Relaxed point defects in Ti3N2 (R-3c)

Each is one defect in a periodic cell, named by the atoms that it adds and removes. Nearby atoms may have rearranged, and its site needn't be the most stable one. Unless it was free, the lattice is the bulk crystal's, which may come from another functional.

One interstitial Be atom (BeN32Ti48), relaxed in r2SCAN with the lattice free:
81
Lattice="5.1944 8.997 0 0 -17.994 0 0 -29.9899 -9.5887" pbc="T T T"
N 2.597 -40.488 -9.483
N 0.002 -35.99 -9.488
N 5.193 -35.988 -9.488
N 2.596 -31.493 -9.488
Ti 0.822 -40.52 -8.367
Ti 0.917 -37.477 -8.394
Ti 3.435 -36.03 -8.403
Ti 0.845 -34.446 -8.403
Ti 3.511 -32.995 -8.403
Ti 0.851 -31.543 -8.394
Ti 3.432 -29.941 -8.386
Ti 0.925 -28.491 -8.386
Ti 3.434 -27.045 -8.386
Ti 0.829 -25.455 -8.394
Ti 3.512 -24.016 -8.367
Ti 3.457 -20.941 -8.367
N 2.597 -34.49 -7.304
N 0.033 -29.993 -7.288
N 5.179 -29.962 -7.288
N 2.579 -25.522 -7.288
N 0.034 -33.017 -7.088
N 2.597 -28.492 -7.091
N 2.602 -19.453 -7.088
N 5.155 -15.014 -7.088
Be 2.597 -22.494 -6.846
Ti 1.786 -33.04 -5.99
Ti 1.71 -29.985 -5.98
Ti 4.333 -28.514 -5.98
Ti 1.748 -26.978 -5.98
Ti 4.269 -25.508 -5.996
Ti 1.645 -24.172 -5.958
Ti 4.525 -22.48 -5.958
Ti 1.62 -20.832 -5.958
Ti 4.371 -19.54 -5.996
Ti 1.746 -17.924 -5.99
Ti 4.259 -16.519 -5.99
Ti 4.346 -13.438 -5.996
N 2.597 -22.494 -5.035
N 5.182 -18.015 -4.888
N 2.619 -13.499 -4.888
N 5.184 -8.979 -4.888
N 0.019 -29.967 -4.668
N 2.609 -25.523 -4.668
N 2.597 -16.496 -4.683
N 5.163 -11.994 -4.668
Ti 0.83 -25.551 -3.588
Ti 0.919 -22.49 -3.61
Ti 3.439 -21.044 -3.61
Ti 0.833 -19.436 -3.588
Ti 3.508 -18 -3.591
Ti 0.839 -16.534 -3.591
Ti 3.443 -14.956 -3.591
Ti 0.933 -13.499 -3.588
Ti 3.434 -12.043 -3.575
Ti 0.841 -10.452 -3.575
Ti 3.515 -9.001 -3.575
Ti 3.432 -5.955 -3.61
N 0.002 -23.992 -2.504
N 2.598 -19.499 -2.504
N 2.597 -10.498 -2.491
N 5.191 -5.999 -2.504
N 0.002 -17.994 -2.283
N 2.597 -13.5 -2.283
N 2.597 -4.501 -2.336
N 5.192 -0.001 -2.283
Ti 1.759 -18.041 -1.195
Ti 1.678 -14.999 -1.195
Ti 4.361 -13.541 -1.197
Ti 1.755 -11.948 -1.185
Ti 4.274 -10.503 -1.185
Ti 1.762 -9.044 -1.185
Ti 4.35 -7.45 -1.197
Ti 1.678 -5.995 -1.216
Ti 4.351 -4.549 -1.216
Ti 1.762 -2.957 -1.216
Ti 4.275 -1.508 -1.197
Ti 4.353 1.544 -1.195
N 2.59 -7.494 -0.11
N 0.008 -2.998 -0.11
N 5.193 -3.01 -0.11
N 2.597 1.497 -0.106
